Relaxed point defects in LuMgCu4 (F-43m)

Each is one defect in a periodic cell, named by the atoms that it adds and removes. Nearby atoms may have rearranged, and its site needn't be the most stable one. Unless it was free, the lattice is the bulk crystal's, which may come from another functional.

One interstitial H atom (Cu8HLu2Mg2), relaxed in r2SCAN with the lattice free:
13
Lattice="-3.6092 0.0427 3.5491 3.6092 0.0428 3.549 0 7.0789 0.0858" pbc="T T T"
Lu -0.023 0.015 0.071
H -0.02 5.351 1.826
Cu -0.914 0.96 2.699
Cu 0.969 6.299 2.806
Lu -0.024 3.608 3.496
Cu 2.696 2.706 4.417
Cu -2.64 4.446 4.396
Cu 0.888 0.956 4.459
Cu -0.904 6.313 4.524
Mg -1.791 1.855 5.333
Mg 1.617 5.394 5.375
Cu 0.888 2.754 6.206
Cu -0.904 4.475 6.227
